Relaxed structures from a DFT study of an adlayer of CH3 on Ir(211)

They can include metastable forms and reference structures, such as a clean host or a free molecule. Learned potentials proposed many of the starting structures, and made any amorphous part.

A slab (C12H36Ir72), relaxed in rev-vdW-DF2 with the first 36 atoms held:
120
Lattice="10.5678 0 0 -2.1136 10.3543 0 0 0 25" pbc="T T F"
Ir 9.511 0.863 6
Ir 7.397 2.589 6
Ir 5.284 4.314 6
Ir 3.17 6.04 6
Ir 1.057 7.766 6
Ir -1.057 9.492 6
Ir 3.523 0 6.788
Ir 1.409 1.726 6.788
Ir -0.705 3.451 6.788
Ir 7.75 5.177 6.788
Ir 5.636 6.903 6.788
Ir 3.523 8.629 6.788
Ir 5.988 0.863 7.575
Ir 3.875 2.589 7.575
Ir 1.761 4.314 7.575
Ir -0.352 6.04 7.575
Ir 8.102 7.766 7.575
Ir 5.988 9.492 7.575
Ir 0 0 8.363
Ir 8.454 1.726 8.363
Ir 6.341 3.451 8.363
Ir 4.227 5.177 8.363
Ir 2.114 6.903 8.363
Ir 0 8.629 8.363
Ir 2.466 0.863 9.151
Ir 0.352 2.589 9.151
Ir 8.806 4.314 9.151
Ir 6.693 6.04 9.151
Ir 4.579 7.766 9.151
Ir 2.466 9.492 9.151
Ir 7.045 0 9.938
Ir 4.932 1.726 9.938
Ir 2.818 3.451 9.938
Ir 0.705 5.177 9.938
Ir -1.409 6.903 9.938
Ir 7.045 8.629 9.938
Ir 9.502 0.858 10.698
Ir 7.383 2.579 10.723
Ir 5.277 4.298 10.723
Ir 3.167 6.03 10.698
Ir 1.047 7.75 10.705
Ir -1.07 9.479 10.705
Ir 1.382 1.717 11.464
Ir 9.839 3.442 11.519
Ir 7.743 5.169 11.509
Ir 5.632 6.877 11.518
Ir 3.519 8.6 11.464
Ir 1.391 10.332 11.465
Ir 5.997 0.886 12.304
Ir 3.896 2.602 12.305
Ir 1.759 4.32 12.276
Ir -0.359 6.034 12.295
Ir 8.098 7.759 12.295
Ir 5.994 9.491 12.276
Ir 8.452 1.703 13.08
Ir 6.345 3.456 13.079
Ir 4.206 5.171 13.08
Ir 2.106 6.884 13.061
Ir 8.438 10.344 13.061
Ir 0.024 8.658 13.154
Ir 2.45 0.905 13.721
Ir 2.51 9.484 13.721
Ir 0.38 2.565 13.862
Ir 8.827 4.295 13.881
Ir 6.669 6.057 13.881
Ir 4.55 7.787 13.862
Ir 4.848 1.623 14.637
Ir 2.79 3.426 14.588
Ir 0.723 5.187 14.579
Ir 7.05 8.649 14.578
Ir 4.912 10.32 14.589
Ir 9.089 6.818 14.69
C 0.059 8.7 15.22
H 1.052 8.484 15.632
H -0.342 9.633 15.631
H 6.333 3.466 15.66
C 0.288 1.743 15.806
H 8.377 2.53 15.843
H 5.033 5.266 15.848
C 3.757 7.528 15.803
H -0.574 7.934 15.806
H 9.864 1.302 15.89
C 8.652 3.587 15.856
C 6.012 5.749 15.858
H 3.521 6.469 15.884
H 1.03 0.957 15.994
H 2.839 8.1 15.991
C 5.745 2.721 16.181
H 2.968 0.726 16.419
C 4.061 0.659 16.391
H 9.599 3.711 16.385
H 7.894 4.15 16.391
H 6.717 5.122 16.395
H 5.942 6.703 16.384
H 2.23 9.955 16.417
C 1.114 5.86 16.516
C 7.635 9.173 16.512
H 0.429 2.518 16.562
H 4.486 7.819 16.562
C 2.779 3.5 16.68
H 0.832 6.898 16.7
H -1.859 9.108 16.694
C 4.985 10.319 16.68
H 6.391 2.097 16.795
H 5.005 3.206 16.815
H 2.165 5.753 16.772
C 8.826 6.498 16.797
H 7.318 10.181 16.765
H 7.776 0.764 17.018
H 3.43 4.324 17.015
H 6.11 0.135 17.107
H 3.143 2.566 17.106
H 1.778 3.679 17.075
H 9.152 5.496 17.062
H 7.779 6.624 17.063
H 5.358 9.372 17.073
H 0.523 5.22 17.189
H 7.129 8.466 17.188
H 4.456 1.139 17.295
H -1.158 7.21 17.395

A slab (C12H36Ir72), relaxed in rev-vdW-DF2 with the first 36 atoms held:
120
Lattice="10.5678 0 0 -2.1136 10.3543 0 0 0 25" pbc="T T F"
Ir 9.511 0.863 6
Ir 7.397 2.589 6
Ir 5.284 4.314 6
Ir 3.17 6.04 6
Ir 1.057 7.766 6
Ir -1.057 9.492 6
Ir 3.523 0 6.788
Ir 1.409 1.726 6.788
Ir -0.705 3.451 6.788
Ir 7.75 5.177 6.788
Ir 5.636 6.903 6.788
Ir 3.523 8.629 6.788
Ir 5.988 0.863 7.575
Ir 3.875 2.589 7.575
Ir 1.761 4.314 7.575
Ir -0.352 6.04 7.575
Ir 8.102 7.766 7.575
Ir 5.988 9.492 7.575
Ir 0 0 8.363
Ir 8.454 1.726 8.363
Ir 6.341 3.451 8.363
Ir 4.227 5.177 8.363
Ir 2.114 6.903 8.363
Ir 0 8.629 8.363
Ir 2.466 0.863 9.151
Ir 0.352 2.589 9.151
Ir 8.806 4.314 9.151
Ir 6.693 6.04 9.151
Ir 4.579 7.766 9.151
Ir 2.466 9.492 9.151
Ir 7.045 0 9.938
Ir 4.932 1.726 9.938
Ir 2.818 3.451 9.938
Ir 0.705 5.177 9.938
Ir -1.409 6.903 9.938
Ir 7.045 8.629 9.938
Ir 9.507 0.857 10.711
Ir 7.396 2.59 10.7
Ir 5.28 4.308 10.711
Ir 3.169 6.041 10.7
Ir 1.053 7.759 10.711
Ir -1.058 9.493 10.7
Ir 1.396 1.708 11.506
Ir 9.85 3.436 11.512
Ir 7.736 5.159 11.506
Ir 5.622 6.888 11.512
Ir 3.509 8.611 11.506
Ir 1.395 10.339 11.512
Ir 5.992 0.867 12.271
Ir 3.878 2.597 12.286
Ir 1.765 4.318 12.271
Ir -0.349 6.048 12.286
Ir 8.105 7.77 12.271
Ir 5.992 9.499 12.286
Ir 8.431 1.716 13.07
Ir 6.341 3.427 13.062
Ir 4.204 5.167 13.069
Ir 2.114 6.879 13.063
Ir -0.023 8.619 13.07
Ir 8.454 10.33 13.063
Ir 0.343 2.58 13.839
Ir 6.684 6.032 13.839
Ir 2.457 9.483 13.839
Ir 2.488 0.875 13.889
Ir 8.829 4.327 13.889
Ir 4.602 7.778 13.889
Ir 4.936 1.726 14.569
Ir 2.783 3.429 14.597
Ir 0.709 5.177 14.569
Ir 9.124 6.881 14.597
Ir 7.05 8.629 14.569
Ir 4.897 10.333 14.597
C -0.288 1.733 15.644
C 6.053 5.185 15.644
C 1.827 8.637 15.644
H 0.085 0.722 15.677
H 9.191 1.68 15.687
H 6.428 4.174 15.677
H 4.965 5.131 15.687
H 2.202 7.626 15.678
H 0.738 8.583 15.688
C 2.285 0.501 15.958
C 8.627 3.953 15.958
C 4.401 7.405 15.959
H 8.071 3.017 16.055
H 3.846 6.469 16.056
H -0.382 9.919 16.055
H 3.258 0.401 16.443
H 1.742 1.296 16.447
H 9.6 3.852 16.443
H 8.084 4.749 16.447
H 5.374 7.304 16.442
H 3.858 8.201 16.448
H 0.104 2.317 16.487
C 5.399 2.339 16.505
C 1.173 5.791 16.505
H 6.445 5.768 16.487
H 2.219 9.221 16.487
C 7.513 9.241 16.505
H 6.476 2.339 16.676
H 5.011 3.328 16.731
C 2.701 3.394 16.69
H 2.251 5.79 16.676
H 0.786 6.78 16.731
C 9.043 6.846 16.69
H 8.59 9.241 16.675
H 7.126 10.231 16.732
C 4.816 10.298 16.69
H 1.663 3.435 17.033
H 8.005 6.886 17.032
H 3.777 10.339 17.032
H 7.471 0.808 17.102
H 3.153 2.485 17.082
H 3.244 4.258 17.103
H -1.072 5.938 17.082
H -0.983 7.71 17.102
H 5.268 9.39 17.082
H 4.932 1.607 17.182
H 0.706 5.059 17.182
H 7.046 8.509 17.183

A slab (C12H36Ir72), relaxed in rev-vdW-DF2 with the first 36 atoms held:
120
Lattice="10.5678 0 0 -2.1136 10.3543 0 0 0 25" pbc="T T F"
Ir 9.511 0.863 6
Ir 7.397 2.589 6
Ir 5.284 4.314 6
Ir 3.17 6.04 6
Ir 1.057 7.766 6
Ir -1.057 9.492 6
Ir 3.523 0 6.788
Ir 1.409 1.726 6.788
Ir -0.705 3.451 6.788
Ir 7.75 5.177 6.788
Ir 5.636 6.903 6.788
Ir 3.523 8.629 6.788
Ir 5.988 0.863 7.575
Ir 3.875 2.589 7.575
Ir 1.761 4.314 7.575
Ir -0.352 6.04 7.575
Ir 8.102 7.766 7.575
Ir 5.988 9.492 7.575
Ir 0 0 8.363
Ir 8.454 1.726 8.363
Ir 6.341 3.451 8.363
Ir 4.227 5.177 8.363
Ir 2.114 6.903 8.363
Ir 0 8.629 8.363
Ir 2.466 0.863 9.151
Ir 0.352 2.589 9.151
Ir 8.806 4.314 9.151
Ir 6.693 6.04 9.151
Ir 4.579 7.766 9.151
Ir 2.466 9.492 9.151
Ir 7.045 0 9.938
Ir 4.932 1.726 9.938
Ir 2.818 3.451 9.938
Ir 0.705 5.177 9.938
Ir -1.409 6.903 9.938
Ir 7.045 8.629 9.938
Ir 9.495 0.855 10.705
Ir 7.387 2.574 10.709
Ir 5.276 4.3 10.699
Ir 3.162 6.026 10.692
Ir 1.043 7.76 10.697
Ir -1.071 9.47 10.71
Ir 3.515 8.617 11.443
Ir 1.394 10.347 11.44
Ir 1.382 1.708 11.488
Ir 9.849 3.449 11.5
Ir 7.737 5.169 11.508
Ir 5.623 6.879 11.514
Ir 6.012 0.883 12.326
Ir 3.877 2.589 12.318
Ir 1.773 4.289 12.299
Ir -0.343 6.056 12.288
Ir 8.099 7.765 12.293
Ir 5.994 9.508 12.302
Ir 6.346 3.47 13.028
Ir 2.11 6.897 13.037
Ir 8.429 1.726 13.072
Ir 4.222 5.166 13.053
Ir 8.418 10.349 13.058
Ir -0.015 8.633 13.249
Ir 2.467 9.474 13.682
Ir 2.448 0.869 13.765
Ir 4.564 7.744 13.766
Ir 0.336 2.574 13.858
Ir 8.807 4.3 13.865
Ir 6.674 6.074 13.91
Ir 0.751 5.199 14.538
Ir 9.131 6.795 14.605
Ir 7.104 8.669 14.595
Ir 4.816 1.546 14.691
Ir 2.793 3.446 14.697
Ir 4.831 10.225 14.677
C -0.015 9.36 15.232
H 2.084 0.149 15.455
H 5.653 3.01 15.46
H 4.901 4.472 15.518
H 4.033 7.51 15.527
H 9.734 1.151 15.698
H -0.963 9.097 15.712
C 0 1.842 15.792
H 8.389 2.562 15.799
C 4.606 3.458 15.795
C 8.241 3.632 15.768
H 0.844 9.021 15.823
H 7.186 3.829 15.946
H 1.55 7.383 15.926
C 4.229 8.599 15.916
C 6.19 6.128 15.996
C 1.718 6.311 16.044
H 2.794 6.109 16.059
H 0.865 1.314 16.205
H 5.116 6.029 16.184
H 3.237 8.801 16.336
H -0.258 2.655 16.472
H 6.72 5.327 16.518
H 6.501 7.07 16.455
C 7.271 0.714 16.608
C 4.283 0.861 16.634
H 8.832 4.115 16.552
C 7.53 9.092 16.623
H 6.842 1.712 16.701
C 2.17 3.559 16.745
C -1.2 6.51 16.677
H 4.951 8.417 16.717
H 8.008 10.069 16.738
H 8.346 0.781 16.789
H 3.225 1.065 16.83
H 2.331 10.144 16.777
H 4.527 3.333 16.878
H 1.119 3.832 16.878
H -0.672 5.584 16.932
H 1.282 5.979 16.994
H 8.373 6.457 17.135
H -0.628 7.347 17.107
H 8.182 8.346 17.077
H 2.326 2.572 17.198
H 6.597 9.11 17.2
H 2.782 4.295 17.279
H 6.828 0.077 17.384
H 4.881 1.396 17.381

A slab (C12H36Ir72), relaxed in rev-vdW-DF2 with the first 36 atoms held:
120
Lattice="10.5678 0 0 -2.1136 10.3543 0 0 0 25" pbc="T T F"
Ir 9.511 0.863 6
Ir 7.397 2.589 6
Ir 5.284 4.314 6
Ir 3.17 6.04 6
Ir 1.057 7.766 6
Ir -1.057 9.492 6
Ir 3.523 0 6.788
Ir 1.409 1.726 6.788
Ir -0.705 3.451 6.788
Ir 7.75 5.177 6.788
Ir 5.636 6.903 6.788
Ir 3.523 8.629 6.788
Ir 5.988 0.863 7.575
Ir 3.875 2.589 7.575
Ir 1.761 4.314 7.575
Ir -0.352 6.04 7.575
Ir 8.102 7.766 7.575
Ir 5.988 9.492 7.575
Ir 0 0 8.363
Ir 8.454 1.726 8.363
Ir 6.341 3.451 8.363
Ir 4.227 5.177 8.363
Ir 2.114 6.903 8.363
Ir 0 8.629 8.363
Ir 2.466 0.863 9.151
Ir 0.352 2.589 9.151
Ir 8.806 4.314 9.151
Ir 6.693 6.04 9.151
Ir 4.579 7.766 9.151
Ir 2.466 9.492 9.151
Ir 7.045 0 9.938
Ir 4.932 1.726 9.938
Ir 2.818 3.451 9.938
Ir 0.705 5.177 9.938
Ir -1.409 6.903 9.938
Ir 7.045 8.629 9.938
Ir 9.491 0.855 10.712
Ir 7.383 2.572 10.732
Ir 5.277 4.292 10.718
Ir 3.165 6.027 10.691
Ir 1.045 7.755 10.692
Ir -1.072 9.48 10.701
Ir 1.393 10.342 11.442
Ir 1.385 1.713 11.467
Ir 9.847 3.446 11.502
Ir 7.738 5.163 11.505
Ir 5.624 6.873 11.512
Ir 3.518 8.618 11.454
Ir 3.894 2.584 12.306
Ir 1.757 4.314 12.269
Ir -0.353 6.042 12.282
Ir 8.109 7.765 12.286
Ir 5.999 9.504 12.306
Ir 6.015 0.865 12.365
Ir 2.11 6.886 13.036
Ir 8.451 1.725 13.1
Ir 6.344 3.451 13.08
Ir 4.218 5.154 13.088
Ir 8.433 10.352 13.062
Ir -0.014 8.633 13.167
Ir 2.459 0.899 13.731
Ir 2.451 9.475 13.705
Ir 4.556 7.732 13.764
Ir 0.375 2.569 13.864
Ir 8.838 4.31 13.861
Ir 6.67 6.064 13.883
Ir 0.754 5.22 14.547
Ir 2.781 3.433 14.586
Ir 9.112 6.812 14.633
Ir 7.122 8.656 14.581
Ir 4.85 1.645 14.674
Ir 4.847 10.181 14.72
C 0.315 9.091 15.185
H 6.294 3.698 15.477
H 3.958 7.458 15.511
H 1.353 9.003 15.569
H -0.108 10.043 15.565
H -0.256 8.294 15.709
C 0.229 1.835 15.833
H 9.793 1.421 15.912
H 8.324 2.728 15.894
C 8.651 3.765 15.874
C 6.028 5.978 15.906
C 4.209 8.526 15.924
C 5.713 2.978 16.049
H 4.981 5.66 15.962
H 0.951 1.047 16.068
H 2.622 6.145 16.238
C 1.531 6.219 16.211
H 1.243 7.267 16.271
H 9.607 3.859 16.393
H 7.931 4.395 16.385
H 6.138 6.953 16.39
H 3.24 8.758 16.383
H 6.634 5.272 16.472
C 7.783 9.196 16.482
H 3.092 0.905 16.623
C 4.185 0.89 16.566
H 0.367 2.634 16.562
H 4.955 3.507 16.622
H -1.706 9.118 16.627
C 7.342 0.415 16.723
H 7.993 1.295 16.74
H 6.365 2.438 16.732
C 2.697 3.633 16.673
C 9.134 6.588 16.749
H 4.938 8.305 16.708
H 2.407 10.217 16.727
H 7.497 10.219 16.704
H 1.686 3.847 17.029
H 3.344 4.464 16.99
H -0.964 5.649 17.043
H 1.117 5.704 17.09
H 8.101 6.593 17.112
H 6.397 0.644 17.219
H 3.033 2.714 17.155
H -0.891 7.401 17.25
H 7.294 8.52 17.203
H 5.71 9.976 17.295
H 4.573 1.498 17.393

A slab (C15H45Ir72), relaxed in rev-vdW-DF2 with the first 36 atoms held:
132
Lattice="10.5678 0 0 -2.1136 10.3543 0 0 0 25" pbc="T T F"
Ir 9.511 0.863 6
Ir 7.397 2.589 6
Ir 5.284 4.314 6
Ir 3.17 6.04 6
Ir 1.057 7.766 6
Ir -1.057 9.492 6
Ir 3.523 0 6.788
Ir 1.409 1.726 6.788
Ir -0.705 3.451 6.788
Ir 7.75 5.177 6.788
Ir 5.636 6.903 6.788
Ir 3.523 8.629 6.788
Ir 5.988 0.863 7.575
Ir 3.875 2.589 7.575
Ir 1.761 4.314 7.575
Ir -0.352 6.04 7.575
Ir 8.102 7.766 7.575
Ir 5.988 9.492 7.575
Ir 0 0 8.363
Ir 8.454 1.726 8.363
Ir 6.341 3.451 8.363
Ir 4.227 5.177 8.363
Ir 2.114 6.903 8.363
Ir 0 8.629 8.363
Ir 2.466 0.863 9.151
Ir 0.352 2.589 9.151
Ir 8.806 4.314 9.151
Ir 6.693 6.04 9.151
Ir 4.579 7.766 9.151
Ir 2.466 9.492 9.151
Ir 7.045 0 9.938
Ir 4.932 1.726 9.938
Ir 2.818 3.451 9.938
Ir 0.705 5.177 9.938
Ir -1.409 6.903 9.938
Ir 7.045 8.629 9.938
Ir 9.49 0.857 10.687
Ir 7.382 2.599 10.701
Ir 5.287 4.3 10.703
Ir 3.164 6.019 10.711
Ir 1.04 7.746 10.714
Ir -1.071 9.471 10.701
Ir 1.382 1.72 11.478
Ir 9.853 3.45 11.52
Ir 7.742 5.164 11.521
Ir 5.641 6.87 11.477
Ir 3.52 8.597 11.463
Ir 1.408 10.335 11.465
Ir 5.96 0.876 12.277
Ir 3.882 2.6 12.322
Ir 1.743 4.319 12.304
Ir -0.359 6.041 12.322
Ir 8.102 7.781 12.332
Ir 5.993 9.501 12.251
Ir 10.504 0.013 13.003
Ir 8.422 1.734 13.006
Ir 6.328 3.443 13.063
Ir 4.279 5.221 13.101
Ir 2.098 6.895 13.158
Ir -0.048 8.641 13.161
Ir 2.474 0.867 13.732
Ir 4.627 7.827 13.756
Ir 2.577 9.461 13.771
Ir 0.33 2.547 13.893
Ir 8.82 4.319 13.925
Ir 6.703 6.101 13.912
H 6.925 0.473 14.561
Ir 0.691 5.107 14.631
Ir 9.12 6.855 14.624
Ir 4.892 1.607 14.701
Ir 2.73 3.246 14.694
Ir 6.953 8.648 14.668
C 7.896 1.002 14.847
H 8.749 0.359 15.105
C 3.975 5.033 15.113
C 1.989 7.606 15.103
C -0.256 9.561 15.069
H 1.98 0.368 15.352
H 2.834 4.848 15.434
H 2.275 8.713 15.403
H -1.292 9.482 15.374
H 0.98 7.532 15.496
H 7.724 1.787 15.566
H 3.896 6.011 15.604
H 6.423 3.527 15.703
H 4.718 4.482 15.662
H 2.701 7.114 15.755
H 0.409 9.131 15.818
C 0.008 1.919 15.877
Ir 4.559 9.535 15.921
H 9.553 1.59 15.996
C 8.645 4.037 16.015
C 6.344 6.122 16.015
H 0.659 1.106 16.2
C 5.82 2.766 16.194
H 5.485 6.745 16.237
H 8.366 3.016 16.251
H 6.155 5.109 16.367
H 3.516 0.133 16.52
C 4.509 0.587 16.512
H 9.604 4.216 16.492
H 7.925 4.718 16.454
H 0.161 2.754 16.554
H 7.184 6.513 16.575
C 7.532 9.215 16.632
C 1.185 5.397 16.716
C -1.204 6.966 16.715
H 6.454 2.14 16.823
C 2.594 2.773 16.756
H 8.604 9.143 16.816
H 3.005 10.007 16.789
H 2.516 1.701 16.94
H 5.083 3.219 16.86
H 7.248 10.237 16.862
H 2.225 5.191 16.995
H 0.989 6.42 17.03
H -0.407 7.675 16.995
H -0.974 5.991 17.135
H 3.743 7.14 17.096
H 1.713 3.24 17.185
H 8.46 7.312 17.209
H 3.463 3.167 17.299
H 0.563 4.728 17.328
H 7.021 8.544 17.335
H 4.636 1.212 17.403
C 4.153 8.104 17.422
H 7.915 1.019 17.524
C 7.299 0.131 17.73
H 5.082 7.886 17.97
H 3.436 8.514 18.155
H 6.405 0.447 18.287
H 5.759 9.817 18.38

A slab (C15H45Ir72), relaxed in rev-vdW-DF2 with the first 36 atoms held:
132
Lattice="10.5678 0 0 -2.1136 10.3543 0 0 0 25" pbc="T T F"
Ir 9.511 0.863 6
Ir 7.397 2.589 6
Ir 5.284 4.314 6
Ir 3.17 6.04 6
Ir 1.057 7.766 6
Ir -1.057 9.492 6
Ir 3.523 0 6.788
Ir 1.409 1.726 6.788
Ir -0.705 3.451 6.788
Ir 7.75 5.177 6.788
Ir 5.636 6.903 6.788
Ir 3.523 8.629 6.788
Ir 5.988 0.863 7.575
Ir 3.875 2.589 7.575
Ir 1.761 4.314 7.575
Ir -0.352 6.04 7.575
Ir 8.102 7.766 7.575
Ir 5.988 9.492 7.575
Ir 0 0 8.363
Ir 8.454 1.726 8.363
Ir 6.341 3.451 8.363
Ir 4.227 5.177 8.363
Ir 2.114 6.903 8.363
Ir 0 8.629 8.363
Ir 2.466 0.863 9.151
Ir 0.352 2.589 9.151
Ir 8.806 4.314 9.151
Ir 6.693 6.04 9.151
Ir 4.579 7.766 9.151
Ir 2.466 9.492 9.151
Ir 7.045 0 9.938
Ir 4.932 1.726 9.938
Ir 2.818 3.451 9.938
Ir 0.705 5.177 9.938
Ir -1.409 6.903 9.938
Ir 7.045 8.629 9.938
Ir 9.496 0.856 10.704
Ir 7.397 2.595 10.7
Ir 5.271 4.302 10.72
Ir 3.168 6.018 10.695
Ir 1.037 7.759 10.689
Ir -1.084 9.481 10.716
Ir 1.39 1.698 11.51
Ir 9.849 3.438 11.511
Ir 7.731 5.163 11.532
Ir 5.623 6.882 11.518
Ir 3.516 8.609 11.506
Ir 1.401 10.339 11.479
Ir 3.866 2.58 12.225
Ir 6.023 0.871 12.26
Ir 1.748 4.323 12.262
Ir -0.382 6.05 12.285
Ir 8.096 7.749 12.31
Ir 5.997 9.486 12.308
Ir 6.309 3.433 13.05
Ir 2.09 6.875 12.983
Ir 0.009 0.043 13.135
Ir 8.44 1.735 13.06
Ir 4.213 5.163 13.061
Ir -0.012 8.6 13.156
Ir 2.53 0.977 13.803
Ir 2.419 9.516 13.784
Ir 0.46 2.613 13.852
Ir 8.864 4.292 13.918
Ir 6.689 6.014 13.918
Ir 4.515 7.773 13.882
Ir 0.698 5.192 14.589
Ir 9.111 6.857 14.611
Ir 4.861 10.345 14.586
H 4.933 1.933 14.741
Ir 6.885 8.544 14.683
C 5.673 2.759 14.878
H 3.26 3.503 14.938
C 3.486 4.578 14.869
H 2.494 5.123 15.011
C 0.926 8.77 14.999
C 8.427 10.146 15.165
H 6.541 2.394 15.414
H 5.168 3.51 15.473
H 1.254 7.875 15.524
H 8.381 9.024 15.571
H -1.115 10.211 15.582
H 9.928 0.467 15.746
H 2.779 6.878 15.719
H 0.289 9.363 15.68
H 4.034 4.935 15.75
C 3.704 7.441 15.804
H 8.673 1.538 15.869
C 6.485 5.465 15.945
H 3.593 10.351 15.882
C 8.87 3.813 15.985
Ir 4.017 0.49 16.09
Ir 1.764 1.958 16.141
H 6.549 4.393 16.059
C 7.867 0.907 16.244
H 7.941 3.299 16.221
H 9.722 3.177 16.258
H 5.517 5.8 16.314
H 3.48 8.385 16.305
H 4.406 6.883 16.423
H 8.916 4.724 16.582
C 1.008 5.593 16.625
H 7.271 5.905 16.555
C -1.337 7.26 16.686
H 7.156 1.542 16.773
C 6.349 8.419 16.75
H 2.013 5.291 16.915
H 0.902 6.649 16.873
H -0.518 7.958 16.902
H 5.337 8.782 16.931
H 8.255 0.199 16.971
H 6.413 7.389 17.1
H 8.322 7.68 17.106
H 0.278 5.016 17.209
H -1.141 6.328 17.224
H 5.167 2.592 17.333
H 7.044 9.035 17.338
H 3.204 3.803 17.417
H 1.376 8.586 17.439
C 4.952 1.559 17.633
H -1.457 10.322 17.577
C 0.759 1.054 17.716
H -0.249 1.505 17.746
C 2.412 3.104 17.716
C 1.665 9.595 17.754
H 5.882 1.052 17.916
H 1.527 3.65 18.073
H 2.609 9.519 18.311
H 0.891 10.003 18.419
H 4.32 1.571 18.527
H 2.772 2.494 18.55
H 1.241 1.226 18.688

A slab (C15H45Ir72), relaxed in rev-vdW-DF2 with the first 36 atoms held:
132
Lattice="10.5678 0 0 -2.1136 10.3543 0 0 0 25" pbc="T T F"
Ir 9.511 0.863 6
Ir 7.397 2.589 6
Ir 5.284 4.314 6
Ir 3.17 6.04 6
Ir 1.057 7.766 6
Ir -1.057 9.492 6
Ir 3.523 0 6.788
Ir 1.409 1.726 6.788
Ir -0.705 3.451 6.788
Ir 7.75 5.177 6.788
Ir 5.636 6.903 6.788
Ir 3.523 8.629 6.788
Ir 5.988 0.863 7.575
Ir 3.875 2.589 7.575
Ir 1.761 4.314 7.575
Ir -0.352 6.04 7.575
Ir 8.102 7.766 7.575
Ir 5.988 9.492 7.575
Ir 0 0 8.363
Ir 8.454 1.726 8.363
Ir 6.341 3.451 8.363
Ir 4.227 5.177 8.363
Ir 2.114 6.903 8.363
Ir 0 8.629 8.363
Ir 2.466 0.863 9.151
Ir 0.352 2.589 9.151
Ir 8.806 4.314 9.151
Ir 6.693 6.04 9.151
Ir 4.579 7.766 9.151
Ir 2.466 9.492 9.151
Ir 7.045 0 9.938
Ir 4.932 1.726 9.938
Ir 2.818 3.451 9.938
Ir 0.705 5.177 9.938
Ir -1.409 6.903 9.938
Ir 7.045 8.629 9.938
Ir 9.488 0.857 10.688
Ir 7.382 2.597 10.702
Ir 5.286 4.299 10.696
Ir 3.162 6.022 10.707
Ir 1.041 7.75 10.712
Ir -1.072 9.471 10.702
Ir 1.384 1.718 11.479
Ir 9.85 3.452 11.517
Ir 7.746 5.162 11.512
Ir 5.646 6.866 11.472
Ir 3.52 8.601 11.463
Ir 1.413 10.334 11.473
Ir 5.988 9.497 12.246
Ir 5.961 0.883 12.296
Ir 3.877 2.601 12.324
Ir 1.744 4.324 12.299
Ir -0.359 6.043 12.318
Ir 8.096 7.782 12.345
Ir 10.495 0.007 12.999
Ir 8.425 1.736 13.017
Ir 6.321 3.459 13.052
Ir 4.275 5.217 13.093
Ir 2.093 6.905 13.152
Ir -0.045 8.644 13.15
Ir 2.481 0.876 13.745
Ir 4.618 7.804 13.745
Ir 2.614 9.477 13.793
Ir 0.338 2.551 13.875
Ir 8.813 4.311 13.923
Ir 6.702 6.08 13.903
H 7.325 0.161 14.485
Ir 0.67 5.098 14.624
Ir 9.113 6.845 14.622
Ir 4.865 1.617 14.741
Ir 2.717 3.271 14.694
Ir 6.944 8.632 14.666
C 7.783 1.122 14.882
C 3.958 5.062 15.104
C 1.988 7.616 15.1
C -0.273 9.522 15.059
H 7.046 1.85 15.206
H 1.919 0.326 15.335
H 2.809 4.896 15.398
H 2.204 8.731 15.398
H -1.305 9.416 15.373
H 10.191 0.69 15.542
H 0.976 7.51 15.483
H 8.596 1.029 15.585
H 3.89 6.042 15.591
H 4.685 4.503 15.665
C 0.068 1.655 15.756
H 2.705 7.142 15.759
H 0.4 9.107 15.809
H 6.258 3.572 15.85
Ir 4.642 9.497 15.902
C 8.598 3.941 15.992
C 6.35 6.114 16.005
H 8.232 2.929 16.144
H 5.518 6.774 16.233
H 0.984 1.456 16.305
C 5.661 2.793 16.32
H 9.99 2.254 16.399
H 6.117 5.114 16.364
H 3.41 0.159 16.529
C 4.422 0.569 16.539
H 9.566 4.037 16.484
H 7.919 4.648 16.459
H 7.209 6.461 16.563
C 1.14 5.417 16.699
C -1.239 6.938 16.717
C 7.475 9.179 16.652
H 2.932 10.008 16.733
C 2.508 2.903 16.773
H 8.553 9.146 16.822
H 4.872 3.209 16.948
H 7.154 10.18 16.919
H 2.709 1.864 17.029
H 6.305 2.194 16.967
H 2.18 5.222 16.978
H 0.938 6.439 17.007
H -0.43 7.629 17.007
H 1.496 3.144 17.09
H -1.034 5.951 17.125
H 3.777 7.109 17.092
H 8.432 7.303 17.207
H 3.198 3.543 17.343
H 0.519 4.744 17.306
H 6.994 8.474 17.343
H 4.555 1.175 17.44
C 4.15 8.092 17.407
H 7.834 1.057 17.541
C 7.253 0.142 17.731
H 5.047 7.904 18.018
H 3.384 8.51 18.084
H 6.327 0.415 18.256
H 5.719 9.853 18.402
